Relaxed structures from a DFT study of interstitial Te inside the layer in free-standing monolayer 2H-MoTe2

They can include metastable forms and reference structures, such as a clean host or a free molecule. Learned potentials proposed many of the starting structures, and made any amorphous part.

A slab (Mo36Te73, charge -2, net moment 4 μB), relaxed in r2SCAN+rVV10:
109
Lattice="21.2375 0 0 -10.6187 18.3922 0 0 0 20" pbc="T T F"
Te 9.271 17.117 7.656
Te -1.766 5.243 8.141
Te 15.925 5.304 8.117
Te 3.42 14.227 8.141
Te 1.595 17.269 8.117
Te 3.539 2.043 8.206
Te 7.083 2.044 8.215
Te 10.645 2.023 8.214
Te 17.717 2.287 8.174
Te 1.753 5.127 8.201
Te 5.301 5.109 8.218
Te 8.859 5.098 8.219
Te 12.415 5.089 8.214
Te -3.533 8.245 8.205
Te 0.004 8.202 8.207
Te 3.537 8.171 8.203
Te 7.071 8.174 8.219
Te 10.616 8.163 8.214
Te 14.146 8.209 8.207
Te -5.299 11.245 8.201
Te -1.783 11.242 8.187
Te 1.743 11.215 8.207
Te 5.281 11.238 8.201
Te 8.845 11.233 8.206
Te 12.419 11.214 8.191
Te 10.733 14.207 8.203
Te -7.021 14.267 8.186
Te -3.543 14.286 8.202
Te -0.062 14.257 8.205
Te 5.103 17.225 8.174
Te -8.712 17.315 8.204
Te -5.276 17.349 8.191
Te -1.81 17.356 8.206
Te -0.029 1.957 8.336
Te 14.28 1.969 8.326
Te 7.131 14.364 8.334
Mo 16.296 0.805 10.001
Mo 8.867 3.046 10.004
Mo 1.818 3.113 10.003
Mo 5.311 3.061 10.003
Mo 12.406 3.051 10.006
Mo -1.743 3.337 10.002
Mo 15.983 3.458 10.003
Mo 3.523 6.144 10.003
Mo 7.081 6.125 10.004
Mo 10.64 6.117 10.004
Mo -3.549 6.226 10.003
Mo -0.014 6.176 10.003
Mo 14.166 6.182 10.004
Mo -5.313 9.227 10.003
Mo -1.763 9.238 10.003
Mo 1.771 9.19 10.003
Mo 5.285 9.197 10.003
Mo 8.85 9.189 10.003
Mo 12.387 9.204 10.003
Mo -7.058 12.245 10.003
Mo -0.038 12.227 10.003
Mo 3.489 12.244 10.003
Mo 7.057 12.189 10.002
Mo 10.665 12.177 10.002
Mo -3.532 12.252 10.003
Mo 5.082 15.16 10.002
Mo -8.746 15.263 10.002
Mo -5.289 15.31 10.003
Mo -1.802 15.308 10.003
Mo 1.678 15.28 10.003
Mo 9.121 15.45 10
Te 7.968 17.871 9.997
Mo 3.223 18.142 10.003
Mo 10.641 18.081 10
Mo -6.984 18.388 10.002
Mo -3.552 18.381 10.003
Mo -0.045 18.352 10.004
Te -0.03 1.956 11.667
Te 14.285 1.966 11.677
Te 7.132 14.366 11.669
Te 3.538 2.042 11.8
Te 7.082 2.044 11.792
Te 10.645 2.023 11.794
Te 17.716 2.285 11.825
Te 1.753 5.126 11.805
Te 5.301 5.108 11.788
Te 8.859 5.098 11.788
Te 12.415 5.09 11.794
Te -3.533 8.245 11.801
Te 0.004 8.202 11.8
Te 3.537 8.171 11.804
Te 7.071 8.174 11.788
Te 10.616 8.163 11.793
Te 14.146 8.21 11.801
Te -5.3 11.245 11.805
Te -1.783 11.242 11.819
Te 1.743 11.215 11.8
Te 5.282 11.239 11.804
Te 8.845 11.234 11.799
Te 12.419 11.215 11.814
Te 10.731 14.209 11.8
Te -7.022 14.267 11.819
Te -3.544 14.286 11.804
Te -0.062 14.257 11.801
Te 5.105 17.227 11.825
Te -8.714 17.315 11.799
Te -5.277 17.349 11.815
Te -1.811 17.355 11.801
Te -1.766 5.242 11.864
Te 15.924 5.304 11.889
Te 3.421 14.227 11.865
Te 1.594 17.269 11.889
Te 9.269 17.119 12.344

A slab (Mo36Te73, charge -2, net moment 4 μB), relaxed in HSE06:
109
Lattice="21.0747 0 0 -10.5374 18.2512 0 0 0 20" pbc="T T F"
Te 9.205 16.941 7.693
Te -1.74 5.212 8.144
Te 15.808 5.268 8.126
Te 3.376 14.122 8.138
Te 1.576 17.141 8.122
Te 3.505 2.029 8.238
Te 7.025 2.028 8.217
Te 10.558 2.014 8.213
Te 17.59 2.271 8.193
Te 1.748 5.141 8.168
Te 5.257 5.08 8.222
Te 8.785 5.062 8.224
Te 12.318 5.057 8.217
Te 3.519 8.133 8.206
Te 7.021 8.118 8.218
Te 10.535 8.102 8.215
Te 14.039 8.15 8.206
Te -3.504 8.187 8.206
Te 0.007 8.156 8.211
Te 1.729 11.138 8.205
Te 8.776 11.142 8.198
Te 12.319 11.135 8.211
Te -5.255 11.156 8.2
Te -1.767 11.162 8.19
Te 5.254 11.173 8.221
Te 10.659 14.098 8.205
Te -6.948 14.152 8.182
Te -3.51 14.176 8.207
Te -0.065 14.151 8.203
Te 5.047 17.095 8.186
Te -8.626 17.175 8.239
Te -5.203 17.205 8.164
Te -1.791 17.226 8.208
Te 14.167 1.962 8.332
Te 7.038 14.254 8.32
Te 0 1.937 8.357
Mo 16.173 0.794 10
Mo 8.797 3.021 9.999
Mo 12.301 3.035 9.999
Mo 5.285 3.053 9.999
Mo 1.798 3.204 9.999
Mo -1.716 3.327 9.999
Mo 15.862 3.429 9.999
Mo 0.002 6.147 9.999
Mo 3.494 6.124 9.999
Mo 7.023 6.091 9.999
Mo 10.556 6.076 9.999
Mo 14.055 6.143 9.999
Mo -3.514 6.191 9.999
Mo 1.763 9.139 9.999
Mo 5.261 9.14 9.999
Mo 8.785 9.126 9.999
Mo 12.293 9.127 9.999
Mo -5.272 9.158 9.999
Mo -1.751 9.177 9.999
Mo -0.035 12.142 9.999
Mo 7.039 12.127 9.999
Mo 10.553 12.098 9.999
Mo -6.985 12.158 9.999
Mo -3.506 12.156 9.998
Mo 3.452 12.161 9.999
Mo 5.021 15.034 10
Mo -8.656 15.108 9.999
Mo -5.239 15.198 9.999
Mo -1.782 15.192 9.999
Mo 1.652 15.164 9.999
Mo 9.009 15.254 10
Te 7.889 17.703 10.001
Mo 10.53 17.914 10
Mo 3.191 18.009 9.999
Mo -6.855 18.202 9.999
Mo -3.519 18.234 9.999
Mo -0.047 18.223 9.999
Te 0 1.937 11.642
Te 14.166 1.962 11.667
Te 7.038 14.254 11.679
Te 3.505 2.029 11.76
Te 7.025 2.028 11.781
Te 10.558 2.014 11.785
Te 17.59 2.271 11.807
Te 1.748 5.141 11.83
Te 5.257 5.08 11.776
Te 8.785 5.062 11.774
Te 12.318 5.058 11.781
Te 3.519 8.133 11.792
Te 7.021 8.118 11.78
Te 10.535 8.102 11.782
Te 14.04 8.15 11.791
Te -3.504 8.187 11.791
Te 0.006 8.156 11.786
Te 1.729 11.138 11.793
Te 8.776 11.142 11.8
Te 12.319 11.135 11.787
Te -5.255 11.156 11.797
Te -1.767 11.162 11.807
Te 5.254 11.173 11.778
Te 10.66 14.098 11.794
Te -6.948 14.152 11.815
Te -3.51 14.176 11.79
Te -0.066 14.151 11.795
Te 5.046 17.095 11.814
Te -8.625 17.175 11.76
Te -5.203 17.205 11.834
Te -1.791 17.226 11.789
Te -1.74 5.212 11.854
Te 15.808 5.268 11.872
Te 3.375 14.121 11.861
Te 1.576 17.141 11.876
Te 9.205 16.941 12.307

A slab (Mo36Te73, charge -2), relaxed in HSE06:
109
Lattice="21.0747 0 0 -10.5374 18.2512 0 0 0 20" pbc="T T F"
Te 9.224 17.031 7.69
Te -1.746 5.238 8.124
Te 15.808 5.309 8.119
Te 3.401 14.099 8.135
Te 1.567 17.118 8.122
Te 3.52 2.042 8.195
Te 7.037 2.03 8.215
Te 10.571 1.975 8.244
Te 17.58 2.313 8.241
Te 1.742 5.08 8.222
Te 5.276 5.065 8.221
Te 8.813 5.058 8.221
Te 12.355 5.076 8.235
Te 0.008 8.15 8.206
Te 3.508 8.091 8.203
Te 7.022 8.105 8.223
Te 10.547 8.111 8.22
Te -3.504 8.203 8.219
Te 14.05 8.19 8.187
Te 1.726 11.122 8.213
Te 5.21 11.115 8.173
Te 12.348 11.128 8.168
Te -5.255 11.181 8.206
Te -1.77 11.164 8.185
Te 8.777 11.151 8.232
Te -0.065 14.149 8.223
Te 10.645 14.102 8.246
Te -6.968 14.163 8.178
Te -3.525 14.18 8.197
Te 5.068 17.088 8.243
Te -8.657 17.189 8.204
Te -5.256 17.227 8.218
Te -1.826 17.205 8.185
Te -0.035 1.997 8.316
Te 14.171 1.961 8.294
Te 7.099 14.222 8.348
Mo 3.56 0.03 9.999
Mo 16.122 0.843 10
Mo 5.272 3.03 9.999
Mo 8.796 3.023 9.999
Mo 12.333 3.032 9.999
Mo 1.803 3.056 9.999
Mo -1.701 3.374 9.999
Mo 15.825 3.475 9.999
Mo -0.02 6.144 9.999
Mo 3.508 6.085 9.999
Mo 7.04 6.07 9.999
Mo 10.572 6.084 9.999
Mo -3.502 6.184 9.999
Mo 14.112 6.218 9.999
Mo 1.762 9.11 9.999
Mo 5.234 9.111 9.999
Mo 8.786 9.106 9.999
Mo 12.316 9.149 9.999
Mo -5.282 9.184 9.999
Mo -1.739 9.183 9.999
Mo 6.917 12.042 9.999
Mo 10.649 12.047 9.999
Mo -0.043 12.127 9.999
Mo 3.465 12.132 9.999
Mo -7.007 12.168 9.999
Mo -3.5 12.172 9.999
Mo 5.038 15.012 9.999
Mo -8.649 15.162 9.999
Mo -5.259 15.175 9.999
Mo -1.817 15.2 9.999
Mo 1.691 15.15 9.999
Mo 9.039 15.402 9.999
Te 7.908 17.799 10.001
Mo 3.168 18.02 9.999
Mo 10.592 18.044 9.999
Mo -0.082 18.125 9.999
Mo -3.515 18.246 9.999
Te -0.035 1.996 11.683
Te 14.171 1.961 11.704
Te 7.099 14.222 11.65
Te 3.52 2.042 11.804
Te 7.037 2.03 11.784
Te 10.571 1.975 11.754
Te 17.58 2.313 11.758
Te 1.742 5.08 11.776
Te 5.276 5.065 11.777
Te 8.813 5.058 11.777
Te 12.355 5.076 11.763
Te 0.008 8.15 11.792
Te 3.508 8.091 11.796
Te 7.022 8.105 11.775
Te 10.547 8.111 11.779
Te -3.504 8.203 11.78
Te 14.05 8.189 11.811
Te 1.726 11.122 11.786
Te 5.21 11.115 11.826
Te 12.347 11.128 11.831
Te -5.255 11.181 11.793
Te -1.77 11.164 11.814
Te 8.778 11.151 11.767
Te -0.065 14.149 11.775
Te 10.645 14.102 11.752
Te -6.969 14.163 11.82
Te -3.525 14.18 11.802
Te 5.067 17.088 11.755
Te -8.657 17.189 11.794
Te -5.256 17.227 11.78
Te -1.826 17.205 11.813
Te -1.746 5.238 11.875
Te 15.808 5.309 11.879
Te 3.401 14.099 11.864
Te 1.567 17.118 11.876
Te 9.227 17.029 12.31

A slab (Mo36Te73), relaxed in r2SCAN+rVV10:
109
Lattice="21.2375 0 0 -10.6187 18.3922 0 0 0 20" pbc="T T F"
Te 0 2.043 7.045
Te 3.559 2.04 6.964
Te 7.087 2.042 6.985
Te 10.619 2.042 6.996
Te 14.15 2.042 6.984
Te 17.677 2.04 6.964
Te -1.777 5.128 6.963
Te 1.777 5.127 6.964
Te 5.308 5.108 7
Te 8.85 5.109 6.986
Te 12.388 5.11 6.986
Te 15.929 5.109 6.999
Te -3.541 8.182 6.984
Te 0.001 8.169 7.005
Te 3.543 8.182 6.985
Te 7.08 8.176 6.986
Te 10.619 8.175 6.993
Te 14.158 8.176 6.986
Te -5.307 11.241 6.995
Te -1.767 11.241 6.991
Te 1.77 11.241 6.991
Te 5.308 11.241 6.996
Te 8.849 11.24 6.986
Te 12.39 11.24 6.987
Te -7.073 14.3 6.985
Te -3.537 14.306 6.991
Te 0.001 14.305 6.999
Te 3.539 14.306 6.991
Te 7.074 14.3 6.985
Te 10.62 14.307 7
Te -8.836 17.355 6.964
Te -5.314 17.374 7.006
Te -1.769 17.37 6.991
Te 1.77 17.369 6.991
Te 5.313 17.373 7.007
Te 8.836 17.355 6.965
Mo 3.513 0.015 8.785
Mo 7.088 0.008 8.787
Mo 14.15 0.008 8.787
Mo 17.724 0.015 8.783
Mo 5.312 3.045 8.781
Mo 15.925 3.046 8.78
Mo 1.849 3.111 8.769
Mo 8.846 3.069 8.784
Mo 12.392 3.069 8.784
Mo 19.387 3.112 8.77
Mo -3.523 6.144 8.78
Mo 0 6.1 8.783
Mo 3.523 6.143 8.781
Mo 7.087 6.136 8.782
Mo 10.619 6.127 8.783
Mo 14.151 6.136 8.782
Mo -1.779 9.199 8.786
Mo 1.781 9.199 8.786
Mo 5.311 9.192 8.785
Mo 8.845 9.199 8.783
Mo 12.393 9.199 8.783
Mo 15.928 9.192 8.785
Mo -7.082 12.263 8.785
Mo -3.533 12.265 8.788
Mo 0.001 12.256 8.789
Mo 3.535 12.265 8.788
Mo 7.084 12.263 8.785
Mo 10.62 12.253 8.783
Mo -8.829 15.335 8.781
Mo -5.311 15.317 8.787
Mo -1.774 15.33 8.789
Mo 1.775 15.33 8.789
Mo 5.312 15.316 8.787
Mo 8.831 15.334 8.781
Mo 10.619 18.3 8.77
Mo 0 18.386 8.788
Te -0.001 2.044 10.41
Te 3.55 2.049 10.596
Te 7.083 2.046 10.585
Te 10.619 2.045 10.576
Te 14.154 2.046 10.584
Te 17.687 2.05 10.595
Te -1.78 5.115 10.594
Te 1.779 5.116 10.595
Te 5.308 5.108 10.564
Te 8.849 5.111 10.581
Te 12.388 5.111 10.58
Te 15.93 5.109 10.564
Te -3.542 8.177 10.584
Te 0.001 8.163 10.568
Te 3.543 8.177 10.585
Te 7.081 8.174 10.581
Te 10.619 8.175 10.574
Te 14.158 8.174 10.581
Te -5.309 11.239 10.576
Te -1.768 11.239 10.585
Te 1.77 11.239 10.585
Te 5.31 11.239 10.576
Te 8.851 11.239 10.581
Te 12.388 11.239 10.581
Te -7.077 14.301 10.585
Te -3.539 14.306 10.586
Te 0.001 14.305 10.579
Te 3.54 14.306 10.586
Te 7.079 14.3 10.585
Te 10.62 14.307 10.565
Te -8.848 17.359 10.595
Te -5.318 17.377 10.568
Te -1.77 17.371 10.586
Te 1.771 17.371 10.585
Te 5.318 17.376 10.568
Te 8.848 17.359 10.595
Te 0 2.042 13.037

A slab (Mo36Te73), relaxed in HSE06:
109
Lattice="21.0747 0 0 -10.5374 18.2512 0 0 0 20" pbc="T T F"
Te 3.53 2.026 6.969
Te 7.032 2.026 6.986
Te 10.537 2.026 6.998
Te 14.042 2.026 6.985
Te 17.545 2.026 6.967
Te -1.763 5.086 6.966
Te 1.764 5.086 6.968
Te 5.267 5.069 7.003
Te 8.782 5.07 6.987
Te 12.293 5.07 6.987
Te 15.808 5.069 7.002
Te -3.514 8.12 6.986
Te 0 8.106 7.009
Te 3.514 8.12 6.985
Te 7.025 8.113 6.987
Te 10.537 8.112 6.995
Te 14.05 8.113 6.987
Te -5.267 11.155 6.999
Te -1.755 11.155 6.992
Te 1.755 11.155 6.992
Te 5.267 11.155 6.998
Te 8.78 11.153 6.988
Te 12.294 11.153 6.988
Te -7.019 14.191 6.987
Te -3.511 14.196 6.993
Te 0 14.196 7.002
Te 3.511 14.196 6.993
Te 7.019 14.19 6.987
Te 10.537 14.198 7.005
Te -8.77 17.223 6.969
Te -5.274 17.241 7.011
Te -1.756 17.236 6.993
Te 1.756 17.236 6.993
Te 5.274 17.24 7.01
Te 8.77 17.223 6.969
Te 0.001 2.027 7.05
Mo 3.484 0.017 8.781
Mo 7.035 0.009 8.782
Mo 14.041 0.009 8.781
Mo 17.59 0.016 8.779
Mo 5.272 3.02 8.776
Mo 8.777 3.046 8.779
Mo 12.298 3.046 8.779
Mo 15.803 3.02 8.775
Mo 1.833 3.086 8.77
Mo 19.243 3.086 8.768
Mo -3.495 6.098 8.775
Mo 0 6.051 8.778
Mo 3.495 6.098 8.776
Mo 7.033 6.089 8.777
Mo 10.537 6.078 8.777
Mo 14.041 6.089 8.776
Mo -1.768 9.13 8.781
Mo 1.768 9.13 8.781
Mo 5.27 9.12 8.779
Mo 8.776 9.129 8.777
Mo 12.298 9.128 8.778
Mo 15.805 9.12 8.779
Mo -3.506 12.171 8.783
Mo 0 12.161 8.784
Mo 3.506 12.171 8.782
Mo 7.03 12.17 8.779
Mo 10.537 12.158 8.777
Mo 14.044 12.17 8.78
Mo -8.761 15.217 8.777
Mo -5.271 15.197 8.783
Mo -1.762 15.213 8.784
Mo 1.762 15.213 8.784
Mo 5.271 15.197 8.782
Mo 8.76 15.218 8.778
Mo 0 18.244 8.782
Mo 10.537 18.163 8.77
Te -0.001 2.028 10.409
Te 15.809 5.068 10.55
Te 3.525 2.034 10.585
Te 7.03 2.03 10.573
Te 10.538 2.029 10.562
Te 14.046 2.03 10.573
Te 17.551 2.034 10.583
Te -1.766 5.077 10.583
Te 1.767 5.078 10.585
Te 5.267 5.07 10.551
Te 8.781 5.071 10.568
Te 12.293 5.071 10.568
Te -3.515 8.114 10.572
Te 0 8.101 10.553
Te 3.515 8.116 10.573
Te 7.026 8.111 10.568
Te 10.537 8.112 10.56
Te 14.049 8.111 10.568
Te -5.27 11.153 10.563
Te -1.756 11.152 10.573
Te 1.756 11.152 10.573
Te 5.269 11.153 10.562
Te 8.782 11.152 10.569
Te 12.292 11.152 10.569
Te -7.024 14.191 10.574
Te -3.513 14.196 10.574
Te 0 14.195 10.566
Te 3.513 14.196 10.574
Te 7.023 14.191 10.574
Te 10.537 14.197 10.552
Te -8.78 17.225 10.585
Te -5.278 17.243 10.554
Te -1.757 17.238 10.574
Te 1.757 17.238 10.573
Te 5.278 17.243 10.554
Te 8.779 17.225 10.586
Te -0.003 2.028 13.034

A slab (Mo36Te73, charge +2), relaxed in HSE06:
109
Lattice="21.0747 0 0 -10.5374 18.2512 0 0 0 20" pbc="T T F"
Te 9.214 16.987 7.75
Te 15.785 5.276 8.111
Te 1.569 17.153 8.11
Te 3.533 2.035 8.181
Te 7.024 2.038 8.214
Te 10.543 2.024 8.213
Te 17.562 2.277 8.205
Te 1.76 5.063 8.232
Te 5.273 5.074 8.21
Te 8.785 5.068 8.21
Te 12.301 5.068 8.215
Te -1.758 5.182 8.16
Te 0.019 8.129 8.21
Te 3.525 8.105 8.195
Te 7.024 8.107 8.211
Te 10.529 8.108 8.213
Te -3.5 8.175 8.214
Te 14.029 8.155 8.202
Te 1.751 11.129 8.211
Te 8.786 11.132 8.181
Te 12.312 11.141 8.206
Te -5.258 11.16 8.205
Te -1.758 11.156 8.19
Te 5.276 11.154 8.231
Te 3.416 14.141 8.159
Te 10.632 14.116 8.228
Te -6.965 14.161 8.174
Te -3.512 14.186 8.208
Te -0.046 14.155 8.213
Te 5.056 17.114 8.204
Te -8.665 17.195 8.231
Te -5.247 17.23 8.204
Te -1.802 17.235 8.202
Te -0.022 2.011 8.268
Te 14.131 1.982 8.294
Te 7.029 14.222 8.27
Mo 3.575 0.037 10
Mo 7.015 0.003 10
Mo 16.096 0.846 10
Mo 1.798 3.005 10
Mo 5.259 3.045 10
Mo 8.79 3.038 10
Mo 12.296 3.04 10.001
Mo -1.706 3.243 10
Mo 15.837 3.447 10.001
Mo -3.522 6.143 10.001
Mo -0.022 6.105 10.001
Mo 3.524 6.097 10
Mo 7.032 6.079 10
Mo 10.545 6.08 10
Mo 14.047 6.135 10.001
Mo -5.28 9.148 10
Mo 1.783 9.11 10
Mo 5.262 9.111 10
Mo 8.776 9.132 10
Mo 12.286 9.134 10
Mo -1.734 9.161 10
Mo -0.018 12.134 10
Mo 7.077 12.148 10
Mo 10.535 12.099 10
Mo -7.004 12.175 10
Mo -3.5 12.161 10
Mo 3.485 12.177 10
Mo -8.671 15.143 10
Mo 5.119 15.067 10
Mo -5.266 15.193 10
Mo -1.777 15.21 10
Mo 1.702 15.188 10
Mo 8.927 15.267 10
Te 7.873 17.761 9.999
Mo 3.178 18.02 10
Mo 10.559 18.098 10.001
Mo -0.044 18.231 10
Te -0.021 2.012 11.733
Te 14.131 1.981 11.707
Te 7.029 14.222 11.73
Te 3.533 2.035 11.82
Te 7.024 2.038 11.787
Te 10.543 2.024 11.787
Te 17.562 2.276 11.796
Te 1.76 5.063 11.769
Te 5.273 5.074 11.791
Te 8.785 5.068 11.791
Te 12.301 5.068 11.786
Te -1.758 5.182 11.841
Te 0.019 8.129 11.791
Te 3.525 8.105 11.806
Te 7.024 8.107 11.79
Te 10.529 8.108 11.788
Te -3.5 8.175 11.786
Te 14.029 8.155 11.798
Te 1.751 11.129 11.79
Te 8.786 11.132 11.82
Te 12.312 11.141 11.794
Te -5.258 11.16 11.795
Te -1.758 11.156 11.811
Te 5.276 11.154 11.77
Te 3.416 14.142 11.842
Te 10.632 14.115 11.773
Te -6.964 14.161 11.826
Te -3.512 14.186 11.793
Te -0.046 14.155 11.787
Te 5.055 17.113 11.796
Te -8.664 17.194 11.77
Te -5.247 17.23 11.796
Te -1.802 17.235 11.798
Te 15.785 5.276 11.891
Te 1.569 17.153 11.891
Te 9.214 16.988 12.25

A slab (Mo36Te73, charge +1, net moment 1 μB), relaxed in HSE06:
109
Lattice="21.0747 0 0 -10.5374 18.2512 0 0 0 20" pbc="T T F"
Te 9.207 16.935 7.734
Te -1.757 5.222 8.134
Te 15.793 5.29 8.119
Te 1.58 17.155 8.112
Te 3.511 2.032 8.188
Te 7.021 2.033 8.206
Te 10.546 2.02 8.217
Te 17.569 2.289 8.214
Te 1.739 5.066 8.219
Te 5.26 5.064 8.22
Te 8.783 5.06 8.211
Te 12.307 5.063 8.213
Te 0.021 8.147 8.214
Te 3.52 8.102 8.198
Te 7.022 8.094 8.204
Te 10.532 8.099 8.219
Te -3.5 8.196 8.205
Te 14.036 8.158 8.201
Te 1.753 11.138 8.201
Te 5.277 11.147 8.238
Te 8.788 11.117 8.181
Te 12.317 11.132 8.195
Te -5.254 11.167 8.208
Te -1.754 11.167 8.189
Te 3.425 14.145 8.167
Te -6.955 14.151 8.17
Te -3.504 14.189 8.198
Te -0.042 14.16 8.213
Te 7.027 14.2 8.249
Te 5.075 17.109 8.21
Te -8.649 17.169 8.197
Te -5.25 17.226 8.215
Te -1.798 17.235 8.202
Te -0.045 1.958 8.32
Te 14.142 1.983 8.295
Te 10.637 14.105 8.253
Mo 3.55 0.019 9.998
Mo 7.02 0.008 9.998
Mo 16.115 0.845 9.999
Mo 1.794 3.032 9.999
Mo 5.261 3.025 9.999
Mo 8.782 3.03 9.999
Mo 12.304 3.037 9.999
Mo -1.727 3.332 9.999
Mo 15.843 3.448 9.999
Mo -0.017 6.125 9.999
Mo 3.499 6.091 9.999
Mo 7.03 6.076 9.999
Mo 10.548 6.065 9.999
Mo 14.043 6.145 9.999
Mo -3.522 6.188 9.999
Mo 1.787 9.133 9.998
Mo 5.268 9.097 9.999
Mo 8.767 9.118 9.999
Mo 12.294 9.136 9.998
Mo -5.274 9.157 9.998
Mo -1.74 9.177 9.998
Mo -0.01 12.139 9.998
Mo 7.085 12.146 9.999
Mo 10.549 12.065 9.998
Mo -7.01 12.169 9.998
Mo -3.493 12.175 9.998
Mo 3.477 12.174 9.998
Mo -8.641 15.15 9.998
Mo 5.153 15.053 9.998
Mo -5.254 15.176 9.998
Mo -1.779 15.209 9.998
Mo 1.702 15.192 9.998
Mo 8.889 15.254 9.998
Te 7.905 17.778 10.001
Mo 3.197 18.021 9.999
Mo 10.59 17.986 9.998
Mo -0.039 18.224 9.999
Te -0.046 1.957 11.677
Te 14.142 1.983 11.703
Te 10.637 14.105 11.744
Te 7.028 14.201 11.748
Te 3.511 2.032 11.809
Te 7.021 2.033 11.791
Te 10.546 2.02 11.78
Te 17.569 2.289 11.784
Te 1.739 5.066 11.778
Te 5.26 5.064 11.778
Te 8.783 5.06 11.786
Te 12.307 5.063 11.785
Te 0.021 8.147 11.783
Te 3.52 8.102 11.799
Te 7.022 8.095 11.793
Te 10.532 8.099 11.778
Te -3.5 8.197 11.792
Te 14.035 8.158 11.796
Te 1.753 11.138 11.796
Te 5.276 11.147 11.759
Te 8.789 11.117 11.816
Te 12.317 11.132 11.802
Te -5.254 11.167 11.789
Te -1.754 11.167 11.807
Te 3.425 14.144 11.83
Te -6.955 14.152 11.826
Te -3.505 14.189 11.798
Te -0.042 14.16 11.783
Te 5.075 17.109 11.788
Te -8.65 17.169 11.799
Te -5.25 17.226 11.782
Te -1.798 17.235 11.794
Te -1.757 5.222 11.864
Te 15.793 5.29 11.878
Te 1.58 17.155 11.885
Te 9.209 16.935 12.266

A slab (Mo36Te73, charge +1, net moment 1 μB), relaxed in HSE06:
109
Lattice="21.0747 0 0 -10.5374 18.2512 0 0 0 20" pbc="T T F"
Te 9.251 17.022 7.733
Te 15.785 5.264 8.112
Te 3.377 14.121 8.134
Te 1.554 17.14 8.12
Te -0.008 2.025 8.249
Te 3.542 2.041 8.183
Te 7.028 2.041 8.221
Te 10.545 2.021 8.213
Te 17.573 2.261 8.211
Te 1.762 5.068 8.239
Te 5.277 5.083 8.205
Te 8.786 5.075 8.211
Te 12.3 5.067 8.219
Te -1.76 5.173 8.167
Te 0.007 8.123 8.201
Te 3.52 8.112 8.198
Te 7.022 8.124 8.221
Te 10.526 8.115 8.206
Te -3.508 8.167 8.215
Te 14.026 8.151 8.203
Te -1.772 11.146 8.19
Te 1.732 11.119 8.215
Te 12.308 11.145 8.217
Te -5.263 11.151 8.199
Te 5.26 11.172 8.22
Te 8.773 11.155 8.189
Te -0.071 14.144 8.205
Te 10.658 14.119 8.196
Te -6.955 14.158 8.171
Te -3.521 14.178 8.21
Te 5.042 17.102 8.214
Te -5.242 17.229 8.195
Te -1.808 17.228 8.202
Te 14.13 1.972 8.295
Te 7.059 14.272 8.321
Te -8.657 17.197 8.256
Mo 3.605 0.042 10
Mo 16.103 0.832 10
Mo 1.799 3.002 9.999
Mo 8.798 3.045 9.999
Mo 12.298 3.036 9.999
Mo 5.263 3.06 9.999
Mo -1.683 3.223 9.999
Mo 15.843 3.431 10
Mo -3.53 6.139 9.999
Mo -0.028 6.112 9.999
Mo 3.533 6.101 9.999
Mo 7.03 6.084 9.999
Mo 10.542 6.091 9.999
Mo 14.05 6.133 9.999
Mo 1.76 9.096 9.999
Mo 5.25 9.136 9.999
Mo 8.788 9.143 9.999
Mo 12.28 9.127 9.999
Mo 15.789 9.147 9.999
Mo -1.741 9.15 9.999
Mo -3.514 12.147 9.999
Mo -0.041 12.13 9.999
Mo 7.048 12.141 9.999
Mo 10.534 12.132 9.999
Mo -6.991 12.174 9.999
Mo 3.465 12.164 9.999
Mo 5.028 15.041 9.999
Mo -8.664 15.117 9.999
Mo -5.268 15.199 10
Mo -1.789 15.2 9.999
Mo 1.657 15.167 9.999
Mo 9.034 15.299 9.999
Te 7.87 17.726 10
Mo 3.174 18.017 9.999
Mo 10.546 18.137 9.999
Mo -3.527 18.247 9.999
Mo -0.06 18.228 9.999
Te -0.008 2.025 11.749
Te 14.13 1.972 11.703
Te 7.06 14.272 11.677
Te -8.659 17.198 11.742
Te 3.542 2.041 11.816
Te 7.028 2.041 11.778
Te 10.545 2.021 11.785
Te 17.573 2.261 11.788
Te 1.762 5.068 11.76
Te 5.277 5.083 11.793
Te 8.786 5.075 11.788
Te 12.3 5.067 11.78
Te -1.76 5.173 11.831
Te 0.007 8.123 11.797
Te 3.52 8.113 11.8
Te 7.022 8.124 11.777
Te 10.526 8.115 11.792
Te -3.508 8.167 11.784
Te 14.026 8.151 11.796
Te -1.772 11.146 11.809
Te 1.732 11.119 11.783
Te 12.308 11.145 11.781
Te -5.263 11.151 11.8
Te 5.259 11.172 11.779
Te 8.773 11.155 11.81
Te -0.071 14.144 11.793
Te 10.658 14.119 11.802
Te -6.956 14.158 11.828
Te -3.521 14.178 11.788
Te 5.042 17.102 11.786
Te -5.242 17.23 11.804
Te -1.808 17.228 11.797
Te 15.785 5.264 11.887
Te 3.377 14.121 11.864
Te 1.554 17.14 11.879
Te 9.252 17.022 12.267
